Relaxed structures from a DFT study of these cases:
- HfCl4 adsorbed on a full inhibitor layer of N,N-dimethylaniline (bound by PhNMe2 → C8H10N* + ½ H2; 2.0 per nm²) on bare W(110)
- the reaction HfCl4 → HfCl3* + Cl* at a full inhibitor layer of N,N-dimethylaniline (bound by PhNMe2 → C8H10N* + ½ H2; 2.0 per nm²) on bare W(110)
- HfCl4 adsorbed on a full inhibitor layer of N,N-dimethylaniline (bound by PhNMe2 → C8H10N* + ½ H2; 2.0 per nm²), less one molecule per cell, on bare W(110)
- the reaction HfCl4 → HfCl3* + Cl* at a full inhibitor layer of N,N-dimethylaniline (bound by PhNMe2 → C8H10N* + ½ H2; 2.0 per nm²), less one molecule per cell, on bare W(110)

They can include metastable forms and reference structures, such as a clean host or a free molecule. Learned potentials proposed many of the starting structures, and made any amorphous part.

A slab (C24Cl4H30HfN3W84), relaxed in r2SCAN+rVV10 with the first 42 atoms held:
146
Lattice="12.9382 0 0 -5.9863 11.47 0 0 0 27.5" pbc="T T F"
W 3.862 0.273 6
W 11.586 0.819 6
W 6.373 1.365 6
W 1.159 1.912 6
W 8.883 2.458 6
W 3.669 3.004 6
W -1.545 3.55 6
W 6.179 4.096 6
W 0.965 4.643 6
W 8.69 5.189 6
W 3.476 5.735 6
W -1.738 6.281 6
W 5.986 6.827 6
W 0.772 7.374 6
W 8.497 7.92 6
W 3.283 8.466 6
W -1.931 9.012 6
W 5.793 9.558 6
W 0.579 10.104 6
W -4.635 10.651 6
W 3.09 11.197 6
W 0 0 8.235
W 7.724 0.546 8.235
W 2.51 1.092 8.235
W 10.235 1.639 8.235
W 5.021 2.185 8.235
W -0.193 2.731 8.235
W 7.531 3.277 8.235
W 2.317 3.823 8.235
W 10.042 4.37 8.235
W 4.828 4.916 8.235
W -0.386 5.462 8.235
W 7.338 6.008 8.235
W 2.124 6.554 8.235
W -3.09 7.101 8.235
W 4.635 7.647 8.235
W -0.579 8.193 8.235
W 7.145 8.739 8.235
W 1.931 9.285 8.235
W -3.283 9.832 8.235
W 4.441 10.378 8.235
W -0.772 10.924 8.235
W 3.843 0.267 10.45
W 11.587 0.817 10.5
W 6.362 1.359 10.457
W 1.145 1.892 10.478
W 8.879 2.469 10.465
W 3.655 3.005 10.481
W -1.555 3.539 10.472
W 6.198 4.104 10.457
W 0.966 4.642 10.482
W 8.678 5.187 10.464
W 3.477 5.746 10.467
W -1.732 6.295 10.481
W 5.985 6.805 10.476
W 0.787 7.368 10.465
W 8.501 7.924 10.484
W 3.274 8.468 10.482
W -1.914 9.023 10.474
W 5.79 9.552 10.467
W 0.579 10.075 10.463
W -4.639 10.663 10.466
W 3.088 11.211 10.462
W 7.717 0.487 12.58
W 5.053 2.187 12.581
W 2.348 3.794 12.632
W 10.037 4.405 12.64
W -0.412 5.475 12.623
W -3.103 7.109 12.625
W 7.174 8.744 12.597
W 1.851 9.283 12.639
W 10.172 1.667 12.687
W -0.176 2.751 12.688
W 7.537 3.248 12.656
W 4.832 4.878 12.696
W 7.351 5.971 12.714
W 2.149 6.505 12.734
W 4.608 7.671 12.722
W -3.272 9.823 12.731
W 4.409 10.342 12.749
W -0.754 10.97 12.67
W 6.903 11.465 12.734
W 2.514 1.075 12.751
W -0.624 8.16 12.754
C -1.326 4.284 14.404
C 7.683 7.365 14.447
H 9.597 2.616 14.495
C 9.541 0.424 14.555
C 4.424 0.892 14.559
C 11.61 1.805 14.643
C 0.698 8.697 14.645
C 3.383 4.881 14.654
C 5.501 6.173 14.695
H 7.227 8.347 14.737
C -1.457 9.902 14.705
H 8.464 0.343 14.799
C 12.42 0.606 14.845
H 4.96 1.814 14.845
N -0.622 3.049 14.824
C 3.339 7.337 14.814
C 5.747 10.803 14.838
C -0.759 11.16 14.836
C 2.989 0.913 14.884
H 10.587 4.356 14.857
C 4.829 4.897 14.866
H -0.779 5.124 14.874
C 2.586 6.101 14.875
N 6.939 6.19 14.899
H 8.657 7.34 14.949
C 4.785 7.427 14.873
N -0.74 8.659 14.886
C -2.906 9.823 14.884
C 4.299 10.656 14.875
C -3.617 11.08 14.865
C 10.169 1.752 14.958
H 2.9 3.946 14.978
H 1.169 9.625 15.01
H 1.097 7.85 15.179
H 2.869 8.221 15.215
H 6.29 9.999 15.322
H -4.599 10.986 15.289
Cl 7.341 2.62 15.401
H 5.324 4.081 15.37
H 0.136 11.257 15.435
H 5.215 8.183 15.523
H -3.317 9.066 15.543
H 0.277 0.705 15.57
H 2.628 1.654 15.589
H 1.773 6.038 15.596
H 3.872 9.955 15.586
H 0.814 4.099 15.905
H -2.161 7.456 15.881
C -1.15 7.83 16.029
C 0.162 3.238 16.052
H 8.47 5.447 16.114
H -0.481 6.974 16.084
C 7.419 5.716 16.206
H 0.777 2.368 16.257
H 6.869 4.841 16.528
Hf 9.154 1.645 16.936
H -0.508 3.41 16.901
H 7.303 6.517 16.943
H -1.087 8.407 16.958
Cl 1.678 11.389 17.587
Cl 11.104 0.733 17.897
Cl 9.177 3.616 18.202

A slab (C24Cl4H30HfN3W84), relaxed in r2SCAN+rVV10 with the first 42 atoms held:
146
Lattice="12.9382 0 0 -5.9863 11.47 0 0 0 27.5" pbc="T T F"
W 3.862 0.273 6
W 11.586 0.819 6
W 6.373 1.365 6
W 1.159 1.912 6
W 8.883 2.458 6
W 3.669 3.004 6
W -1.545 3.55 6
W 6.179 4.096 6
W 0.965 4.643 6
W 8.69 5.189 6
W 3.476 5.735 6
W -1.738 6.281 6
W 5.986 6.827 6
W 0.772 7.374 6
W 8.497 7.92 6
W 3.283 8.466 6
W -1.931 9.012 6
W 5.793 9.558 6
W 0.579 10.104 6
W -4.635 10.651 6
W 3.09 11.197 6
W 0 0 8.235
W 7.724 0.546 8.235
W 2.51 1.092 8.235
W 10.235 1.639 8.235
W 5.021 2.185 8.235
W -0.193 2.731 8.235
W 7.531 3.277 8.235
W 2.317 3.823 8.235
W 10.042 4.37 8.235
W 4.828 4.916 8.235
W -0.386 5.462 8.235
W 7.338 6.008 8.235
W 2.124 6.554 8.235
W -3.09 7.101 8.235
W 4.635 7.647 8.235
W -0.579 8.193 8.235
W 7.145 8.739 8.235
W 1.931 9.285 8.235
W -3.283 9.832 8.235
W 4.441 10.378 8.235
W -0.772 10.924 8.235
W 3.842 0.269 10.449
W 11.587 0.817 10.499
W 6.363 1.36 10.457
W 1.144 1.893 10.479
W 8.879 2.47 10.466
W 3.656 3.005 10.482
W -1.556 3.539 10.473
W 6.199 4.103 10.458
W 0.968 4.642 10.481
W 8.677 5.186 10.465
W 3.478 5.745 10.467
W -1.731 6.295 10.481
W 5.985 6.805 10.477
W 0.787 7.367 10.465
W 8.5 7.923 10.484
W 3.275 8.468 10.481
W -1.914 9.024 10.472
W 5.789 9.552 10.467
W 0.578 10.076 10.463
W -4.64 10.663 10.465
W 3.088 11.211 10.461
W 7.717 0.486 12.579
W 5.053 2.185 12.582
W 2.347 3.794 12.633
W 10.037 4.406 12.642
W -0.415 5.476 12.622
W -3.104 7.111 12.623
W 7.171 8.744 12.597
W 1.853 9.283 12.637
W 10.173 1.667 12.687
W -0.177 2.752 12.688
W 7.539 3.25 12.657
W 4.833 4.876 12.697
W 7.352 5.972 12.716
W 2.149 6.505 12.733
W 4.609 7.669 12.724
W -3.274 9.825 12.728
W 4.41 10.343 12.749
W -0.755 10.968 12.669
W 6.902 11.468 12.731
W 2.514 1.074 12.751
W -0.624 8.16 12.752
C -1.327 4.288 14.41
C 7.68 7.367 14.449
H 9.601 2.615 14.491
C 9.548 0.424 14.561
C 4.434 0.89 14.559
C 11.616 1.808 14.645
C 0.698 8.685 14.641
C 3.387 4.872 14.659
C 5.501 6.171 14.695
H 7.22 8.348 14.739
C -1.451 9.903 14.707
H 8.472 0.34 14.806
C 12.427 0.61 14.845
H 4.968 1.812 14.846
N -0.619 3.053 14.826
C 3.337 7.33 14.818
C 5.756 10.807 14.841
C -0.751 11.158 14.837
C 2.998 0.913 14.883
H 10.588 4.353 14.864
C 4.833 4.892 14.867
H -0.781 5.126 14.883
C 2.588 6.091 14.872
N 6.938 6.19 14.899
C 4.782 7.423 14.875
N -0.739 8.656 14.886
C -2.9 9.825 14.88
C 4.308 10.656 14.877
C -3.611 11.082 14.86
C 10.175 1.752 14.957
H 2.906 3.936 14.983
H 8.653 7.344 14.952
H 1.177 9.611 15
H 1.094 7.836 15.174
H 2.865 8.212 15.221
H 6.301 10.004 15.325
H -4.592 10.987 15.283
Cl 7.345 2.619 15.394
H 5.331 4.078 15.371
H 0.151 11.252 15.426
H 5.212 8.178 15.527
H -3.312 9.069 15.538
H 0.289 0.711 15.564
H 2.637 1.655 15.587
H 1.769 6.027 15.586
H 3.882 9.952 15.586
H 0.823 4.1 15.902
H -2.163 7.453 15.875
C -1.153 7.829 16.029
C 0.168 3.242 16.053
H 8.472 5.445 16.109
H -0.483 6.974 16.09
C 7.42 5.713 16.204
H 0.779 2.371 16.26
H 6.872 4.838 16.524
Hf 9.16 1.647 16.935
H -0.501 3.42 16.901
H 7.306 6.513 16.943
H -1.097 8.408 16.957
Cl 1.682 11.397 17.593
Cl 11.108 0.734 17.898
Cl 9.184 3.622 18.195

A slab (C24H30N3W84), relaxed in r2SCAN+rVV10 with the first 42 atoms held:
141
Lattice="12.9382 0 0 -5.9863 11.47 0 0 0 25" pbc="T T F"
W 3.862 0.273 6
W 11.586 0.819 6
W 6.373 1.365 6
W 1.159 1.912 6
W 8.883 2.458 6
W 3.669 3.004 6
W -1.545 3.55 6
W 6.179 4.096 6
W 0.965 4.643 6
W 8.69 5.189 6
W 3.476 5.735 6
W -1.738 6.281 6
W 5.986 6.827 6
W 0.772 7.374 6
W 8.497 7.92 6
W 3.283 8.466 6
W -1.931 9.012 6
W 5.793 9.558 6
W 0.579 10.104 6
W -4.635 10.651 6
W 3.09 11.197 6
W 0 0 8.235
W 7.724 0.546 8.235
W 2.51 1.092 8.235
W 10.235 1.639 8.235
W 5.021 2.185 8.235
W -0.193 2.731 8.235
W 7.531 3.277 8.235
W 2.317 3.823 8.235
W 10.042 4.37 8.235
W 4.828 4.916 8.235
W -0.386 5.462 8.235
W 7.338 6.008 8.235
W 2.124 6.554 8.235
W -3.09 7.101 8.235
W 4.635 7.647 8.235
W -0.579 8.193 8.235
W 7.145 8.739 8.235
W 1.931 9.285 8.235
W -3.283 9.832 8.235
W 4.441 10.378 8.235
W -0.772 10.924 8.235
W 6.195 4.104 10.449
W 8.69 5.202 10.445
W 3.842 0.267 10.459
W 11.591 0.811 10.495
W 6.356 1.35 10.455
W 1.143 1.89 10.477
W 8.877 2.469 10.45
W 3.654 3.001 10.483
W -1.553 3.54 10.474
W 0.965 4.641 10.483
W 3.478 5.744 10.468
W -1.728 6.294 10.485
W 5.982 6.81 10.474
W 0.789 7.366 10.469
W 8.499 7.929 10.486
W 3.275 8.468 10.485
W -1.913 9.025 10.476
W 5.789 9.551 10.475
W 0.582 10.079 10.473
W -4.641 10.66 10.47
W 3.083 11.208 10.465
W 7.728 0.518 12.616
W 5.086 2.183 12.613
W 7.539 3.261 12.558
W 2.346 3.785 12.628
W 10.03 4.389 12.642
W -0.421 5.469 12.633
W -3.102 7.109 12.62
W 7.173 8.735 12.614
W 1.85 9.29 12.638
W 2.512 1.077 12.739
W 10.173 1.678 12.683
W -0.182 2.746 12.692
W 4.833 4.857 12.695
W 7.346 5.981 12.695
W 2.147 6.502 12.735
W 4.607 7.667 12.73
W -3.276 9.823 12.744
W -0.754 10.967 12.683
W 6.886 11.466 12.733
W -0.624 8.156 12.752
W 4.398 10.35 12.758
C -1.367 4.329 14.43
C 7.694 7.296 14.508
C 9.49 0.502 14.61
C 4.49 0.886 14.561
C 3.367 4.849 14.627
C 0.709 8.68 14.643
C 11.533 1.847 14.715
C 5.509 6.094 14.705
C -1.442 9.901 14.72
C 12.367 0.646 14.844
H 5.055 1.805 14.829
N -0.669 3.081 14.83
H 10.522 4.356 14.823
N 6.955 6.076 14.848
C 3.367 7.303 14.814
H 7.208 8.244 14.831
C 5.691 10.84 14.84
C -3.588 11.116 14.845
H 8.419 0.467 14.886
C 3.048 0.94 14.867
C 10.113 1.794 14.888
H 2.863 3.919 14.938
C 4.815 4.831 14.868
C 2.589 6.078 14.867
C 4.816 7.366 14.881
N -0.731 8.651 14.89
C -2.897 9.84 14.893
C 4.239 10.711 14.879
C -0.722 11.144 14.858
H -0.869 5.156 14.961
H 8.667 7.257 15.006
H 1.192 9.603 15.004
H 1.108 7.828 15.169
H 2.91 8.194 15.215
H 9.536 2.583 15.35
H 6.235 10.026 15.309
H -4.575 11.05 15.267
H 5.264 4.006 15.399
H 0.197 11.217 15.425
H 5.251 8.116 15.538
H 0.24 0.728 15.558
H 2.704 1.68 15.584
H 1.787 6.022 15.603
H -3.321 9.105 15.568
H 3.811 9.997 15.578
H 7.233 4.216 15.785
H 0.778 4.148 15.874
C 7.515 5.26 15.925
H 8.601 5.323 15.861
H -2.161 7.462 15.877
C 0.17 3.256 16.018
C -1.145 7.823 16.027
H 0.836 2.409 16.146
H -0.484 6.961 16.078
H -0.457 3.368 16.911
H 7.171 5.618 16.902
H -1.079 8.394 16.961

A slab (C24Cl4H30HfN3W84), relaxed in r2SCAN+rVV10 with the first 42 atoms held:
146
Lattice="12.9382 0 0 -5.9863 11.47 0 0 0 27.5" pbc="T T F"
W 3.862 0.273 6
W 11.586 0.819 6
W 6.373 1.365 6
W 1.159 1.912 6
W 8.883 2.458 6
W 3.669 3.004 6
W -1.545 3.55 6
W 6.179 4.096 6
W 0.965 4.643 6
W 8.69 5.189 6
W 3.476 5.735 6
W -1.738 6.281 6
W 5.986 6.827 6
W 0.772 7.374 6
W 8.497 7.92 6
W 3.283 8.466 6
W -1.931 9.012 6
W 5.793 9.558 6
W 0.579 10.104 6
W -4.635 10.651 6
W 3.09 11.197 6
W 0 0 8.235
W 7.724 0.546 8.235
W 2.51 1.092 8.235
W 10.235 1.639 8.235
W 5.021 2.185 8.235
W -0.193 2.731 8.235
W 7.531 3.277 8.235
W 2.317 3.823 8.235
W 10.042 4.37 8.235
W 4.828 4.916 8.235
W -0.386 5.462 8.235
W 7.338 6.008 8.235
W 2.124 6.554 8.235
W -3.09 7.101 8.235
W 4.635 7.647 8.235
W -0.579 8.193 8.235
W 7.145 8.739 8.235
W 1.931 9.285 8.235
W -3.283 9.832 8.235
W 4.441 10.378 8.235
W -0.772 10.924 8.235
W 3.846 0.266 10.448
W 11.588 0.814 10.498
W 6.365 1.364 10.462
W 1.148 1.892 10.474
W 8.883 2.466 10.464
W 3.657 3.005 10.483
W -1.554 3.537 10.47
W 6.196 4.107 10.451
W 0.967 4.642 10.479
W 8.675 5.181 10.459
W 3.472 5.749 10.467
W -1.733 6.293 10.479
W 5.981 6.807 10.475
W 0.784 7.369 10.467
W 8.499 7.922 10.483
W 3.272 8.471 10.486
W -1.915 9.022 10.47
W 5.786 9.55 10.471
W 0.578 10.083 10.466
W -4.636 10.661 10.465
W 3.091 11.209 10.473
W 7.706 0.502 12.599
W 5.036 2.182 12.581
W 2.337 3.79 12.628
W 10.03 4.381 12.643
W -0.419 5.472 12.621
W -3.107 7.099 12.615
W 7.172 8.724 12.598
W 1.843 9.298 12.638
W 10.202 1.661 12.68
W -0.173 2.752 12.679
W 7.549 3.27 12.659
W 4.818 4.884 12.681
W 7.346 5.967 12.714
W 2.146 6.508 12.733
W 4.607 7.673 12.731
W -0.624 8.161 12.75
W -3.276 9.811 12.723
W -0.763 10.964 12.674
W 6.918 11.456 12.71
W 2.52 1.066 12.762
W 4.413 10.346 12.75
C -1.348 4.305 14.404
C 9.535 0.415 14.508
C 7.68 7.33 14.475
C 4.361 0.87 14.579
C 11.619 1.83 14.627
C 3.374 4.865 14.641
C 0.697 8.697 14.634
C 5.501 6.136 14.706
C -1.473 9.882 14.704
H 8.475 0.355 14.81
C 12.462 0.64 14.814
N -0.632 3.077 14.823
H 10.551 4.34 14.827
C 3.347 7.318 14.822
H 7.219 8.298 14.784
C 5.807 10.813 14.786
C -0.797 11.151 14.842
C 2.928 0.863 14.901
H 4.866 1.792 14.889
H 2.882 3.927 14.947
C 4.818 4.867 14.856
H -0.832 5.145 14.902
C 2.584 6.087 14.873
N 6.942 6.136 14.891
C 4.795 7.397 14.883
N -0.741 8.647 14.882
C -2.919 9.781 14.883
C 4.338 10.663 14.914
C -3.653 11.02 14.876
C 10.19 1.709 14.984
Cl 7.181 2.496 14.999
H 8.658 7.294 14.967
H 1.159 9.634 14.985
H 9.556 2.573 15.115
H 1.106 7.859 15.173
H 2.873 8.194 15.237
H 5.313 4.027 15.32
H 6.354 10.022 15.282
H -4.634 10.902 15.298
H 3.891 9.818 15.431
H 0.097 11.261 15.444
H 0.331 0.747 15.525
H 5.231 8.139 15.55
H -3.321 9.005 15.524
H 2.553 1.599 15.604
H 1.775 6.025 15.599
H 0.804 4.132 15.897
H -2.138 7.412 15.872
C 0.158 3.268 16.047
H 8.516 5.35 16.019
C -1.138 7.814 16.027
C 7.453 5.561 16.145
H -0.446 6.977 16.093
H 0.782 2.404 16.246
H 6.95 4.63 16.376
Hf 10.074 0.5 16.888
H -0.51 3.438 16.897
H 7.307 6.28 16.958
H -1.099 8.396 16.953
Cl 2.063 10.936 17.48
Cl 5.842 10.922 18.048
Cl 9.947 2.528 18.1

A slab (C24Cl4H30HfN3W84), relaxed in r2SCAN+rVV10 with the first 42 atoms held:
146
Lattice="12.9382 0 0 -5.9863 11.47 0 0 0 27.5" pbc="T T F"
W 3.862 0.273 6
W 11.586 0.819 6
W 6.373 1.365 6
W 1.159 1.912 6
W 8.883 2.458 6
W 3.669 3.004 6
W -1.545 3.55 6
W 6.179 4.096 6
W 0.965 4.643 6
W 8.69 5.189 6
W 3.476 5.735 6
W -1.738 6.281 6
W 5.986 6.827 6
W 0.772 7.374 6
W 8.497 7.92 6
W 3.283 8.466 6
W -1.931 9.012 6
W 5.793 9.558 6
W 0.579 10.104 6
W -4.635 10.651 6
W 3.09 11.197 6
W 0 0 8.235
W 7.724 0.546 8.235
W 2.51 1.092 8.235
W 10.235 1.639 8.235
W 5.021 2.185 8.235
W -0.193 2.731 8.235
W 7.531 3.277 8.235
W 2.317 3.823 8.235
W 10.042 4.37 8.235
W 4.828 4.916 8.235
W -0.386 5.462 8.235
W 7.338 6.008 8.235
W 2.124 6.554 8.235
W -3.09 7.101 8.235
W 4.635 7.647 8.235
W -0.579 8.193 8.235
W 7.145 8.739 8.235
W 1.931 9.285 8.235
W -3.283 9.832 8.235
W 4.441 10.378 8.235
W -0.772 10.924 8.235
W 3.844 0.267 10.45
W 6.196 4.107 10.45
W 11.592 0.812 10.496
W 6.365 1.363 10.464
W 1.148 1.892 10.475
W 8.883 2.466 10.463
W 3.657 3.005 10.484
W -1.556 3.536 10.469
W 0.967 4.644 10.478
W 8.676 5.18 10.46
W 3.472 5.75 10.465
W -1.732 6.293 10.481
W 5.982 6.806 10.472
W 0.784 7.369 10.467
W 8.499 7.923 10.484
W 3.273 8.469 10.48
W -1.916 9.023 10.472
W 5.789 9.552 10.472
W 0.577 10.082 10.465
W -4.64 10.664 10.475
W 3.09 11.211 10.466
W 7.702 0.503 12.593
W 5.034 2.18 12.581
W 2.339 3.794 12.63
W 10.033 4.377 12.645
W -0.421 5.473 12.623
W -3.106 7.1 12.62
W 7.176 8.721 12.597
W 1.844 9.299 12.633
W 10.202 1.652 12.686
W -0.175 2.754 12.663
W 7.549 3.269 12.661
W 4.82 4.883 12.677
W 7.348 5.964 12.71
W 2.148 6.51 12.73
W 4.611 7.668 12.727
W -3.274 9.813 12.73
W 4.402 10.343 12.726
W -0.763 10.962 12.675
W 6.91 11.464 12.732
W 2.515 1.066 12.767
W -0.625 8.16 12.751
C -1.35 4.295 14.405
C 9.547 0.398 14.525
C 7.694 7.324 14.47
C 4.389 0.866 14.585
C 3.391 4.852 14.642
C 0.711 8.686 14.637
C 11.624 1.819 14.66
C 5.514 6.13 14.7
C -1.452 9.881 14.709
N -0.623 3.066 14.812
H 10.549 4.313 14.827
C 3.356 7.306 14.816
H 7.237 8.292 14.786
C 5.807 10.767 14.752
C -0.774 11.147 14.849
H 8.501 0.347 14.854
C 12.439 0.619 14.905
C 2.955 0.866 14.901
C 10.186 1.697 14.948
H 4.897 1.788 14.893
C 4.835 4.86 14.851
H -0.843 5.131 14.918
C 2.596 6.071 14.865
N 6.954 6.132 14.888
C 4.803 7.389 14.879
N -0.727 8.643 14.886
C -2.901 9.783 14.887
C 4.328 10.612 14.871
C -3.632 11.025 14.879
Cl 7.2 2.52 14.996
H 2.912 3.91 14.954
H 8.672 7.288 14.963
H 1.181 9.616 15.002
H 1.115 7.84 15.168
H 2.881 8.179 15.235
H 6.356 9.965 15.227
H 9.557 2.515 15.262
H 5.335 4.022 15.314
H -4.606 10.904 15.314
H 3.885 9.798 15.435
H 0.131 11.256 15.433
H -3.303 9.015 15.535
H 0.354 0.712 15.559
H 2.593 1.6 15.613
H 1.788 6.011 15.593
H 5.235 8.127 15.552
H 0.936 4.11 15.688
H -2.134 7.418 15.873
C 0.27 3.294 15.957
H 8.521 5.347 16.025
C -1.129 7.809 16.028
C 7.46 5.567 16.149
H -0.446 6.964 16.088
H 0.871 2.415 16.161
H 6.947 4.644 16.389
Hf 10.655 0.381 16.811
H -0.311 3.548 16.845
H 7.319 6.297 16.952
H -1.083 8.386 16.956
Cl 2.653 10.964 17.657
Cl 6.335 10.631 17.978
Cl 10.653 2.388 18.073

A slab (C16Cl4H20HfN2W84), relaxed in r2SCAN+rVV10 with the first 42 atoms held:
127
Lattice="12.9382 0 0 -5.9863 11.47 0 0 0 25" pbc="T T F"
W 3.862 0.273 6
W 11.586 0.819 6
W 6.373 1.365 6
W 1.159 1.912 6
W 8.883 2.458 6
W 3.669 3.004 6
W -1.545 3.55 6
W 6.179 4.096 6
W 0.965 4.643 6
W 8.69 5.189 6
W 3.476 5.735 6
W -1.738 6.281 6
W 5.986 6.827 6
W 0.772 7.374 6
W 8.497 7.92 6
W 3.283 8.466 6
W -1.931 9.012 6
W 5.793 9.558 6
W 0.579 10.104 6
W -4.635 10.651 6
W 3.09 11.197 6
W 0 0 8.235
W 7.724 0.546 8.235
W 2.51 1.092 8.235
W 10.235 1.639 8.235
W 5.021 2.185 8.235
W -0.193 2.731 8.235
W 7.531 3.277 8.235
W 2.317 3.823 8.235
W 10.042 4.37 8.235
W 4.828 4.916 8.235
W -0.386 5.462 8.235
W 7.338 6.008 8.235
W 2.124 6.554 8.235
W -3.09 7.101 8.235
W 4.635 7.647 8.235
W -0.579 8.193 8.235
W 7.145 8.739 8.235
W 1.931 9.285 8.235
W -3.283 9.832 8.235
W 4.441 10.378 8.235
W -0.772 10.924 8.235
W 3.476 5.746 10.45
W 0.599 10.079 10.441
W 3.833 0.282 10.457
W 11.597 0.815 10.483
W 6.375 1.362 10.464
W 1.151 1.893 10.476
W 8.875 2.465 10.468
W 3.678 3.005 10.477
W -1.553 3.546 10.474
W 6.19 4.092 10.474
W 0.966 4.65 10.479
W 8.687 5.196 10.454
W -1.733 6.295 10.494
W 5.985 6.81 10.475
W 0.765 7.373 10.464
W 8.494 7.921 10.492
W 3.28 8.469 10.475
W -1.932 9.019 10.466
W 5.797 9.552 10.481
W -4.63 10.651 10.476
W 3.092 11.221 10.47
W -0.714 10.891 12.535
W 7.528 3.263 12.588
W 2.325 3.81 12.592
W -0.421 5.474 12.636
W -3.074 7.133 12.609
W 7.171 8.744 12.626
W 1.917 9.283 12.572
W 12.918 0.007 12.721
W 7.728 0.522 12.672
W 2.558 1.101 12.657
W 10.196 1.672 12.687
W 5.058 2.164 12.706
W -0.167 2.753 12.685
W 10.031 4.376 12.655
W 4.808 4.885 12.69
W 7.331 6.006 12.716
W 2.118 6.535 12.726
W 4.602 7.678 12.724
W -3.277 9.85 12.722
W -0.598 8.184 12.769
W 4.438 10.377 12.766
C -1.291 4.291 14.449
C 9.604 0.47 14.642
C 3.192 4.977 14.578
C 7.57 7.309 14.563
C 11.681 1.791 14.721
C 5.353 6.163 14.701
N -0.558 3.044 14.826
H 10.595 4.277 14.83
C 4.642 4.905 14.839
C 3.211 7.424 14.799
C 12.51 0.581 14.868
C 10.252 1.754 14.879
H 2.672 4.053 14.88
N 6.802 6.104 14.857
C 2.437 6.207 14.862
C 4.673 7.45 14.88
H 7.074 8.249 14.865
C 4.359 10.688 14.898
C 5.808 10.798 14.877
H 8.552 0.434 14.968
Cl 3.719 1.559 15.044
H -0.822 5.118 15.005
H 8.521 7.27 15.095
Hf -1.158 10.659 15.105
H 2.717 8.319 15.171
Cl -3.479 9.884 15.349
H 6.349 9.974 15.322
H 9.712 2.527 15.407
H 5.021 4.096 15.448
Cl -0.448 8.275 15.386
H 0.464 0.62 15.481
H 1.572 6.186 15.515
H 5.126 8.188 15.536
H 3.906 9.959 15.561
H 7.015 4.223 15.776
H 0.804 4.174 15.928
C 7.319 5.256 15.938
H 8.407 5.3 15.902
H 1.114 2.439 15.963
C 0.334 3.194 15.985
Cl 6.511 0.04 16.583
H -0.241 3.116 16.913
H 6.96 5.61 16.909

A slab (C16Cl4H20HfN2W84), relaxed in r2SCAN+rVV10 with the first 42 atoms held:
127
Lattice="12.9382 0 0 -5.9863 11.47 0 0 0 25" pbc="T T F"
W 3.862 0.273 6
W 11.586 0.819 6
W 6.373 1.365 6
W 1.159 1.912 6
W 8.883 2.458 6
W 3.669 3.004 6
W -1.545 3.55 6
W 6.179 4.096 6
W 0.965 4.643 6
W 8.69 5.189 6
W 3.476 5.735 6
W -1.738 6.281 6
W 5.986 6.827 6
W 0.772 7.374 6
W 8.497 7.92 6
W 3.283 8.466 6
W -1.931 9.012 6
W 5.793 9.558 6
W 0.579 10.104 6
W -4.635 10.651 6
W 3.09 11.197 6
W 0 0 8.235
W 7.724 0.546 8.235
W 2.51 1.092 8.235
W 10.235 1.639 8.235
W 5.021 2.185 8.235
W -0.193 2.731 8.235
W 7.531 3.277 8.235
W 2.317 3.823 8.235
W 10.042 4.37 8.235
W 4.828 4.916 8.235
W -0.386 5.462 8.235
W 7.338 6.008 8.235
W 2.124 6.554 8.235
W -3.09 7.101 8.235
W 4.635 7.647 8.235
W -0.579 8.193 8.235
W 7.145 8.739 8.235
W 1.931 9.285 8.235
W -3.283 9.832 8.235
W 4.441 10.378 8.235
W -0.772 10.924 8.235
W 0.597 10.103 10.443
W 3.844 0.272 10.466
W 11.602 0.814 10.484
W 6.375 1.37 10.475
W 1.157 1.895 10.471
W 8.881 2.462 10.473
W 3.672 3.018 10.47
W -1.547 3.536 10.481
W 6.189 4.095 10.475
W 0.963 4.649 10.483
W 8.682 5.187 10.458
W 3.47 5.752 10.455
W -1.748 6.275 10.48
W 5.982 6.814 10.475
W 0.764 7.374 10.455
W 8.494 7.918 10.495
W 3.276 8.477 10.477
W -1.936 9.004 10.463
W 5.795 9.553 10.479
W -4.63 10.64 10.471
W 3.096 11.218 10.469
W 2.544 1.116 12.633
W 7.56 3.312 12.615
W 2.343 3.795 12.622
W -0.429 5.481 12.64
W -3.076 7.118 12.621
W -0.61 8.174 12.625
W 7.169 8.747 12.617
W 1.886 9.3 12.579
W -0.749 10.874 12.582
W 7.693 0.509 12.655
W 10.214 1.644 12.69
W 5.033 2.094 12.692
W -0.153 2.749 12.699
W 10.028 4.361 12.658
W 4.795 4.909 12.672
W 7.331 5.997 12.716
W 2.1 6.55 12.734
W 4.594 7.69 12.732
W 6.948 11.468 12.711
W -3.241 9.867 12.781
W 4.452 10.377 12.768
C -1.331 4.301 14.435
C 7.591 7.336 14.517
C 3.241 4.952 14.583
C 9.659 0.425 14.724
C 11.688 1.808 14.72
Cl 6.772 2.202 14.699
C 5.381 6.177 14.707
N -0.581 3.076 14.833
H 10.565 4.297 14.842
C 4.691 4.91 14.826
C 3.222 7.408 14.798
H 7.104 8.293 14.801
C 12.545 0.619 14.878
C 10.263 1.73 14.894
H 2.749 4.012 14.895
N 6.829 6.144 14.872
C 2.467 6.176 14.858
C 4.685 7.452 14.882
C 4.452 10.672 14.921
C 5.893 10.821 14.915
H -0.853 5.144 14.964
H 8.544 7.309 15.048
H 8.625 0.344 15.059
Hf -1.691 11.434 15.098
H 2.719 8.294 15.18
H 0.529 0.698 15.441
H 9.703 2.505 15.4
H 5.101 4.075 15.378
Cl -3.381 9.72 15.397
H 6.466 10.014 15.352
H 1.618 6.135 15.531
H 5.133 8.192 15.538
H 4.018 9.902 15.549
H 0.791 4.202 15.929
H 8.426 5.358 15.95
C 0.238 3.271 16.037
H 6.929 4.437 16.108
C 7.343 5.437 16.053
H 0.953 2.466 16.152
Cl 3.393 1.769 16.39
Cl 0.044 10.576 16.47
H -0.413 3.327 16.916
H 7.095 5.998 16.959
